Relaxed structures: amorphous Sb26Ge17Se57

A learned potential made each cell by melting and quenching, and DFT then relaxed it at 0 K.

A cell of the glass, with its volume free (17 Ge, 26 Sb and 57 Se atoms), relaxed in r2SCAN+rVV10:
100
Lattice="14.461 0 0 0 14.461 0 0 0 14.461" pbc="T T T"
Sb 3.628 13.873 0.139
Sb 6.857 9.348 0.568
Sb 3.954 4.567 0.78
Se 0.982 7.929 0.793
Sb 10.941 0.374 1.082
Se 11.861 9.677 1.065
Se 4.381 7.127 1.246
Ge 3.342 9.909 1.561
Se 5.479 0.419 1.708
Sb 0.747 5.006 1.698
Se 5.411 11.391 1.848
Sb 12.903 11.906 1.877
Se 0.109 2.405 1.987
Ge 1.178 11.439 2.042
Se 8.89 2.635 2.179
Sb 11.65 2.946 2.245
Se 12.91 5.971 2.365
Se 1.511 13.839 2.371
Se 5.299 3.984 2.905
Se 7.985 8.939 2.881
Sb 3.822 1.807 3.093
Se 9.381 5.875 3.773
Sb 6.237 10.371 4.18
Se 4.414 8.499 4.349
Se 0.958 10.815 4.52
Se 12.203 8.463 4.728
Ge 13.183 5.867 4.831
Se 1.262 6.063 4.819
Se 11.743 2.952 5.032
Sb 1.283 13.541 5.014
Sb 6.557 13.878 5.069
Se 13.235 14.139 5.101
Sb 9.203 0.821 5.246
Sb 12.295 11.138 5.339
Se 9.675 11.51 5.319
Se 4.597 1.127 5.498
Ge 9.894 4.358 5.485
Sb 9.84 7.78 5.582
Se 0.908 2.353 5.778
Ge 2.83 9.552 5.909
Se 8.062 2.95 6.085
Se 3.865 11.809 6.13
Sb 4.63 4.321 6.182
Ge 1.92 4.444 6.436
Se 10.418 5.84 7.276
Se 4.927 6.749 7.321
Se 6.974 9.71 7.31
Sb 13.669 1.22 7.49
Se 10.438 14.417 7.481
Se 6.829 13.476 7.642
Se 14.345 7.506 7.755
Ge 5.459 11.495 7.826
Sb 9.074 11.301 7.858
Se 0.461 13.411 8.051
Se 10.697 9.183 8.252
Sb 12.608 11.099 8.289
Sb 0.861 9.871 8.388
Se 4.767 3.204 8.539
Ge 1.084 5.465 8.637
Se 3.945 0.05 9.326
Ge 4.723 5.448 9.261
Sb 8.28 7.552 9.461
Ge 9.836 0.595 9.699
Ge 1.626 0.055 9.847
Se 13.601 4.893 9.919
Se 4.477 10.728 9.869
Se 0.591 2.093 9.987
Se 8.815 2.662 10.114
Sb 13.046 7.416 10.237
Se 2.684 5.859 10.405
Se 6.728 5.612 10.581
Se 8.23 13.529 10.674
Se 11.848 0.165 10.819
Se 9.991 6.233 10.919
Ge 3.934 12.787 10.948
Sb 1.045 8.731 11.133
Se 7.487 9.404 11.123
Se 10.932 11.294 11.232
Sb 6.856 1.244 11.301
Se 1.656 12.932 11.651
Ge 9.437 9.942 12.387
Ge 10.443 13.368 12.499
Se 14.117 10.382 12.573
Se 5.467 13.184 12.701
Ge 10.105 7.615 12.84
Ge 6.14 6.651 12.931
Se 12.378 6.806 13.231
Se 5.693 4.26 13.342
Se 0.524 4.659 13.543
Sb 2.969 7.662 13.466
Se 3.693 10.115 13.53
Se 7.787 0.981 13.697
Se 3.013 1.777 13.704
Sb 0.361 2.069 13.842
Se 11.356 2.319 13.808
Sb 8.867 3.259 14.111
Ge 13.488 8.75 14.129
Se 8.611 11.149 14.234
Se 8.403 6.844 14.334
Se 12.963 13.518 14.286

A cell of the glass, with its volume free (17 Ge, 26 Sb and 57 Se atoms), relaxed in r2SCAN+rVV10:
100
Lattice="14.3552 0 0 0 14.3552 0 0 0 14.3552" pbc="T T T"
Sb 10.272 7.781 0.432
Se 6.631 0.67 0.869
Ge 4.176 9.486 1.045
Se 12.144 4.146 1.087
Sb 4.06 4.27 1.165
Se 12.843 7.918 1.158
Se 6.639 4.469 1.321
Se 6.052 8.129 1.55
Se 2.103 8.444 1.494
Sb 1.385 0.586 1.682
Sb 8.645 13.529 1.703
Sb 13.464 11.607 1.775
Se 13.226 14.201 1.95
Se 9.982 1.383 2.08
Se 10.925 11.155 2.26
Se 4.683 11.289 2.472
Sb 6.882 2.412 2.84
Ge 6.929 10.187 2.791
Se 4.171 2.137 3.132
Sb 9.395 7.716 3.197
Se 1.55 4.88 3.298
Ge 12.066 7.866 3.416
Sb 11.455 3.96 3.621
Se 2.143 13.199 3.594
Se 9.168 5.157 3.666
Se 7.238 13.581 4.084
Sb 1.503 7.299 4.363
Se 4.113 7.025 4.499
Se 0.4 2.118 4.596
Se 12.787 5.934 4.582
Se 13.235 9.524 4.627
Sb 2.685 3.355 4.994
Ge 0.749 14.207 5.183
Se 6.25 10.098 5.422
Se 2.433 10.302 5.7
Se 13.046 13.137 5.685
Se 9.797 11.036 5.88
Ge 8.639 13.126 5.917
Ge 4.288 8.809 6.011
Se 8.507 2.212 6.299
Se 10.187 0.531 6.377
Se 6.595 4.793 6.703
Se 0.984 6.674 6.842
Se 9.421 7.42 6.883
Sb 13.27 8.286 7.046
Se 4.653 1.424 7.261
Sb 8.124 9.616 7.322
Sb 4.331 13.203 7.444
Se 1.642 14.169 7.433
Ge 0.749 10.224 7.515
Sb 4.191 5.377 7.595
Ge 14.171 12.511 7.739
Se 11.748 4.516 7.784
Ge 6.937 1.391 7.946
Se 7.29 13.295 7.961
Se 4.776 7.902 8.134
Ge 8.159 5.801 8.233
Se 1.053 3.641 8.91
Sb 9.758 3.853 9.402
Ge 13.429 4.807 9.417
Se 1.697 10.282 9.638
Se 13.585 7.206 9.8
Se 11.134 11.489 9.751
Ge 12.852 12.995 9.837
Se 5.816 10.495 9.926
Se 7.126 2.332 10.03
Se 4.5 4.563 10.015
Se 12.589 0.993 10.064
Sb 9.958 0.962 10.232
Ge 7.157 7.052 10.209
Sb 1.816 7.603 10.236
Sb 3.878 12.76 10.395
Se 2.546 0.711 10.716
Ge 2.175 4.818 10.726
Se 8.958 8.778 10.954
Sb 8.014 11.417 11.054
Sb 5.053 8.407 11.427
Se 12.779 4.091 11.57
Sb 10.673 5.621 11.57
Se 6.015 13.767 11.611
Se 14.1 12.406 11.833
Se 7.535 5.599 12.114
Ge 1.184 14.182 12.407
Se 9.311 2.017 12.537
Se 1.034 8.485 12.534
Ge 1.986 3.394 12.806
Sb 7.482 8.159 13.194
Se 3.922 10.373 13.166
Se 0.192 1.789 13.301
Se 4.265 6.221 13.337
Se 10.312 13.307 13.396
Se 3.958 2.399 13.735
Se 7.647 11.016 13.689
Ge 2.128 6.957 13.922
Sb 5.403 12.53 13.886
Sb 11.566 11.122 14.038
Sb 11.331 1.283 14.134
Sb 9.888 4.928 14.298
Se 0.896 4.989 14.343
Se 2.186 13.086 14.325

A cell of the glass, with its volume free (17 Ge, 26 Sb and 57 Se atoms), relaxed in r2SCAN+rVV10:
100
Lattice="14.4267 0 0 0 14.4267 0 0 0 14.4267" pbc="T T T"
Sb 6.001 9.413 0.038
Se 10.912 2.679 0.104
Ge 8.666 3.513 0.052
Se 4.68 12.705 0.345
Ge 10.327 0.249 0.358
Sb 11.916 5.937 0.572
Se 7.397 7.328 0.664
Se 3.723 4.941 0.996
Sb 3.628 7.522 1.089
Sb 0.747 8.29 1.053
Se 0.646 2.337 1.45
Ge 8.015 11.675 1.532
Se 1.526 13.133 1.51
Ge 14.095 0.174 1.586
Se 11.686 8.333 1.633
Se 7.314 13.939 1.931
Se 8.366 4.618 2.172
Se 10.193 11.688 2.421
Se 6.45 10.194 2.536
Se 4.415 1.474 2.62
Ge 4.886 13.349 2.805
Se 12.448 4.993 2.967
Sb 9.589 14.13 3.321
Ge 12.696 7.297 3.543
Sb 2.035 1.595 3.576
Se 0.627 7.568 3.56
Se 12.966 0.293 3.702
Sb 9.837 3.123 3.728
Se 4.05 7.442 3.75
Se 13.853 11.004 3.801
Se 2.056 4.206 4.139
Sb 4.629 4.969 4.084
Sb 9.577 8.995 4.528
Sb 1.808 10.539 4.733
Se 7.799 1.756 4.768
Ge 14.021 13.032 5.011
Se 9.695 5.133 5.375
Sb 7.332 7.314 5.55
Se 1.933 13.098 5.466
Se 11.776 8.04 5.572
Se 6.613 12.87 5.684
Ge 8.804 14.089 5.911
Se 5.826 9.339 6.226
Se 13.218 3.04 6.436
Se 9.662 10.603 6.558
Se 4.458 5.247 6.75
Sb 2.128 3.988 6.939
Se 0.795 6.266 6.908
Sb 11.376 1.011 7.004
Se 0.939 9.792 7.044
Ge 7.354 10.985 6.955
Se 12.867 13.236 7.047
Sb 6.199 2.758 7.31
Ge 8.398 4.47 7.311
Sb 12.139 5 7.679
Se 3.729 1.179 7.982
Se 8.062 6.77 7.976
Se 7.705 0.817 8.384
Ge 2.918 10.469 8.381
Sb 5.688 13.608 8.61
Se 10.128 3.636 8.721
Se 3.768 7.954 8.854
Se 0.195 1.449 9.214
Se 12.594 9.131 9.215
Se 7.43 11.489 9.233
Se 11.002 0.052 9.377
Sb 1.28 6.924 9.381
Se 5.814 3.693 9.886
Se 2.426 4.588 9.888
Sb 10.068 9.196 9.908
Se 13.075 5.014 10.24
Ge 3.876 1.908 10.307
Se 1.293 10.314 10.317
Ge 0.392 3.406 10.447
Ge 13.256 11.409 10.38
Se 10.319 11.562 10.99
Ge 4.504 8.433 11.123
Se 5.606 0.043 11.215
Sb 7.441 1.943 11.17
Sb 11.08 1.848 11.324
Se 4.746 10.803 11.334
Se 6.818 7.836 11.382
Sb 13.623 0.497 11.515
Ge 13.27 8.25 11.647
Se 2.188 13.523 12.01
Se 10.686 8.152 12.392
Se 9.646 14.365 12.399
Se 2.973 7.397 12.516
Se 8.925 4.993 12.584
Sb 2.465 11.023 12.578
Se 0.447 2.585 12.66
Se 13.542 10.533 12.782
Sb 4.821 4.417 13.081
Ge 6.901 6.139 13.076
Sb 10.873 10.644 13.384
Se 7.953 11.159 13.646
Sb 6.421 2.154 13.924
Se 14.407 6.177 14.18
Sb 2.985 0.162 14.279
Se 12.661 13.895 14.29

A cell of the glass, with its volume free (17 Ge, 26 Sb and 57 Se atoms), relaxed in r2SCAN+rVV10:
100
Lattice="14.3544 0 0 0 14.3544 0 0 0 14.3544" pbc="T T T"
Sb 9.543 6.405 0.151
Sb 4.557 6.712 0.206
Se 5.917 11.841 0.215
Se 9.759 10.521 0.368
Sb 0.542 13.693 0.42
Se 12.535 12.615 0.499
Sb 11.046 1.735 0.708
Ge 4.407 2.592 0.692
Se 13.295 8.767 0.733
Se 1.95 11.514 0.698
Se 7.801 0.52 0.838
Ge 6.651 3.567 1.006
Ge 5.852 9.591 1.195
Sb 13.768 2.443 1.638
Se 2.914 4.196 1.592
Se 13.231 4.983 1.683
Se 6.319 5.796 1.842
Se 3.747 8.73 1.783
Ge 11.202 9.291 1.791
Ge 6.021 13.753 1.846
Se 3.912 0.566 1.881
Se 9.902 3.469 2.272
Se 10.157 7.297 2.495
Ge 7.803 2.191 2.742
Ge 12.366 12.496 2.877
Se 7.362 9.56 3.002
Se 10.637 14.026 3.36
Se 0.123 13.158 3.684
Se 11.712 10.398 3.799
Se 6.761 13.184 3.986
Se 1.984 6.495 4.38
Se 12.412 2.57 4.616
Sb 3.788 4.351 4.574
Sb 5.698 10.843 4.604
Se 1.9 2.477 4.735
Se 1.69 9.861 4.754
Se 7.27 4.887 4.925
Sb 14.187 4.871 4.907
Se 12.45 6.858 5.187
Se 3.151 13.214 5.333
Se 5.385 1.909 5.399
Se 5.183 7.852 5.403
Sb 10.293 3.648 5.657
Sb 7.693 7.258 5.961
Sb 0.877 11.928 6.039
Sb 10.782 13.809 5.964
Ge 3.247 1.076 6.159
Se 9.08 1.36 6.215
Sb 13.383 0.853 6.339
Ge 1.738 8.023 6.326
Se 7.638 10.729 6.393
Sb 6.354 3.741 7.141
Se 12.531 10.185 7.099
Se 3.898 4.749 7.271
Sb 13.488 7.696 7.399
Se 0.337 4.617 7.492
Sb 4.112 7.608 7.763
Se 4.083 10.522 7.838
Se 6.148 13.749 7.842
Ge 13.088 2.872 8.091
Se 10.994 3.971 8.175
Ge 6.25 11.41 8.199
Se 7.062 6.438 8.351
Se 2.679 1.288 8.461
Se 13.684 13.43 8.748
Se 9.746 12.732 8.781
Se 9.854 9.072 8.878
Se 1.049 10.206 8.856
Ge 13.105 11.016 9.398
Sb 4.64 0.176 9.796
Ge 2.831 11.583 9.8
Se 6.306 2.272 9.854
Ge 11.761 7.9 9.963
Sb 9.564 0.616 10.146
Se 1.612 7.133 10.152
Se 13.786 2.524 10.366
Sb 8.269 7.713 10.403
Se 6.706 10.571 10.36
Ge 13.402 0.204 10.786
Se 10.315 6.119 10.856
Sb 2.346 4.721 10.996
Sb 9.019 11.65 11.023
Se 4.812 5.575 11.342
Se 7.839 13.885 11.739
Ge 5.649 3.403 11.838
Se 3.297 10.091 11.807
Se 11.359 14.141 11.916
Se 0.641 13.318 12.113
Se 13.464 5.916 12.198
Sb 0.829 8.054 12.458
Se 3.889 2.099 12.732
Sb 12.825 9.854 12.74
Sb 10.058 8.722 12.839
Se 11.288 3.263 12.988
Se 7.593 3.662 13.12
Sb 3.556 12.245 13.192
Se 0.553 2.468 13.638
Se 6.404 8.447 13.585
Sb 1.209 4.977 13.755
Ge 11.915 5.306 14.017

A cell of the glass, with its volume free (17 Ge, 26 Sb and 57 Se atoms), relaxed in r2SCAN+rVV10:
100
Lattice="14.4038 0 0 0 14.4038 0 0 0 14.4038" pbc="T T T"
Ge 9.961 4.067 0.114
Se 14.284 10.935 0.061
Se 5.275 4.784 0.173
Se 7.025 10.301 0.151
Se 13.519 7.374 0.71
Se 9.477 6.259 0.826
Se 11.475 13.322 1.025
Se 9.132 2.299 1.404
Sb 11.55 8.996 1.475
Ge 8.961 12.702 1.498
Se 14.205 1.535 1.598
Se 5.387 1.471 1.855
Ge 4.343 13.709 1.97
Sb 13.579 3.971 2.447
Se 1.585 4.841 2.368
Se 2.498 10.104 2.382
Ge 12.313 0.59 2.609
Sb 5.709 10.024 2.815
Se 6.56 6.83 2.952
Sb 10.77 6.665 3.069
Sb 0.742 12.042 3.086
Se 6.032 12.575 3.245
Se 2.443 14.087 3.267
Sb 6.393 4.275 3.415
Ge 10.296 1.755 3.471
Ge 2.656 2.959 3.593
Se 8.221 9.942 3.631
Se 8.949 14.153 3.618
Se 12.872 9.732 3.65
Sb 11.164 11.838 3.992
Ge 10.064 4.127 4.555
Se 12.992 13.669 4.551
Sb 8.36 7.544 4.655
Ge 2.476 9.557 4.66
Se 1.649 7.385 4.848
Se 13.241 3.164 4.916
Se 4.235 4.484 5.01
Se 7.836 4.214 5.541
Se 4.766 9.595 5.469
Se 5.613 0.958 5.552
Ge 1.115 3.183 5.619
Se 1.155 11.306 5.619
Se 12.211 6.671 6.501
Se 10.474 11.56 6.498
Sb 4.447 12.079 6.569
Se 9.492 0.888 6.802
Se 1.136 1.116 6.866
Ge 10.802 4.755 6.916
Se 7.047 12.159 7.045
Ge 7.244 0.11 7.065
Sb 5.158 3.007 7.094
Sb 2.657 6.939 7.208
Sb 12.372 10.013 7.289
Se 1.401 4.714 7.578
Sb 6.804 6.468 8.007
Se 12.174 3.129 8.135
Ge 2.989 1.758 8.214
Se 6.853 9.065 8.244
Se 0.839 8.315 8.531
Ge 12.293 13.791 8.478
Se 3.615 10.588 8.571
Se 9.095 5.355 8.698
Sb 13.454 6.469 8.845
Se 10.465 8.704 8.782
Se 3.91 14.067 9.007
Ge 9.251 1.424 9.134
Sb 1.772 12.363 9.11
Se 6.854 1.067 9.237
Se 13.137 11.499 9.293
Sb 8.551 10.275 9.843
Se 13.768 0.665 10.129
Se 10.194 13.791 10.149
Se 2.342 2.902 10.218
Sb 5.576 4.902 10.248
Sb 10.726 3.372 10.299
Sb 12.305 8.587 10.638
Se 3.803 6.749 10.684
Se 5.973 11.778 11.341
Sb 11.753 0.935 11.677
Se 0.207 5.836 11.741
Se 8.24 8.492 11.685
Se 1.85 11.99 11.68
Sb 2.957 0.941 11.791
Se 10.976 6.735 11.926
Se 5.48 1.56 12.273
Sb 5.847 9.347 12.336
Sb 0.77 9.709 12.358
Se 8.493 3.548 12.657
Sb 6.959 5.627 12.717
Se 10.694 10.781 12.76
Sb 2.582 6.05 12.924
Sb 12.526 12.386 13.065
Ge 12.785 6.086 13.263
Ge 6.343 12.422 13.627
Se 2.646 8.534 13.739
Se 12.229 3.792 13.766
Se 2.285 2.389 13.921
Se 7.902 14.08 14.106
Ge 4.609 2.491 14.246
Se 4.02 12.748 14.247

A cell of the glass, with its volume free (17 Ge, 26 Sb and 57 Se atoms), relaxed in r2SCAN+rVV10:
100
Lattice="14.2669 0 0 0 14.2669 0 0 0 14.2669" pbc="T T T"
Sb 13.05 10.996 0.183
Se 1.274 11.76 0.37
Se 11.741 1.595 0.51
Sb 5.269 1.256 0.712
Ge 1.127 7.809 0.691
Se 4.116 9.54 1.066
Se 13.102 6.621 1.159
Se 2.683 5.855 1.31
Sb 5.82 7.602 1.743
Ge 9.715 3.796 1.876
Ge 0.055 4.532 1.94
Se 8.319 1.817 2.138
Se 0.658 0.56 2.416
Ge 12.546 0.53 2.466
Se 7.793 9.151 2.506
Se 8.236 5.56 2.603
Sb 3.551 2.635 2.666
Se 11.57 12.646 2.663
Ge 3.892 13.153 2.683
Ge 11.995 3.894 2.93
Se 0.859 8.586 3.074
Ge 3.033 9.441 3.217
Se 6.431 12.992 3.193
Sb 10.104 7.218 3.354
Se 5.424 4.112 3.714
Ge 5.976 10.39 3.758
Sb 13.471 11.585 4.213
Se 12.022 1.888 4.31
Se 3.615 0.698 4.416
Sb 7.047 2.172 4.406
Se 4.438 7.929 4.379
Se 3.022 11.545 4.356
Se 12.244 9.327 4.555
Se 11.669 5.508 4.68
Se 0.742 4.655 5.217
Se 8.983 3.597 5.49
Se 8.964 13.728 5.509
Sb 1.018 2.122 5.807
Se 9.203 7.657 5.829
Sb 6.431 13.277 5.79
Sb 10.165 10.233 5.973
Se 7.029 10.695 6.028
Sb 3.211 5.016 6.057
Se 12.172 12.748 6.186
Ge 6.61 8.033 6.628
Se 0.847 9.675 7.007
Sb 9.788 1.388 7.071
Se 1.493 13.396 7.236
Se 3.017 2.758 7.336
Sb 13.372 7.702 7.27
Se 6.025 5.315 7.383
Se 13.009 2.113 7.481
Se 4.151 10.382 7.798
Sb 8.415 4.25 8.205
Sb 13.675 12.106 8.23
Se 2.807 6.579 8.266
Sb 10.793 8.658 8.329
Se 7.553 1.81 8.357
Sb 11.762 4.088 8.717
Se 7.336 8.393 9.073
Se 4.333 0.244 9.173
Ge 13.129 0.346 9.15
Sb 2.22 9.519 9.326
Ge 5.856 10.196 9.435
Ge 2.124 13.768 9.5
Se 10.783 0.021 9.729
Se 7.223 12.135 9.669
Se 13.713 7.321 9.82
Sb 1.136 5.346 9.863
Sb 5.319 5.91 9.855
Se 11.07 10.642 9.994
Se 4.223 3.508 10.362
Se 0.678 1.111 10.575
Se 1.621 11.785 10.704
Se 7.613 4.72 10.94
Ge 5.548 13.386 10.865
Se 12.273 3.217 11.08
Sb 10.029 1.855 11.435
Se 4.761 9.591 11.475
Se 10.34 7.128 11.637
Ge 6.076 3.052 11.749
Ge 11.258 9.307 11.949
Se 6.932 0.795 11.985
Se 2.057 6.547 11.979
Ge 7.686 9.971 12.379
Se 13.544 9.225 12.578
Se 12.382 12.79 12.622
Sb 4.422 11.882 12.809
Ge 12.616 5.437 13.168
Se 3.207 0.767 13.334
Sb 2.529 4.421 13.434
Se 6.93 7.589 13.409
Sb 10.328 14.009 13.636
Se 0.031 3.489 13.848
Se 10.072 4.443 13.789
Se 9.935 10.105 13.774
Se 6.808 11.782 13.845
Se 5.837 3.668 14.04
Sb 0.778 0.004 14.079
Sb 9.416 7.187 14.134
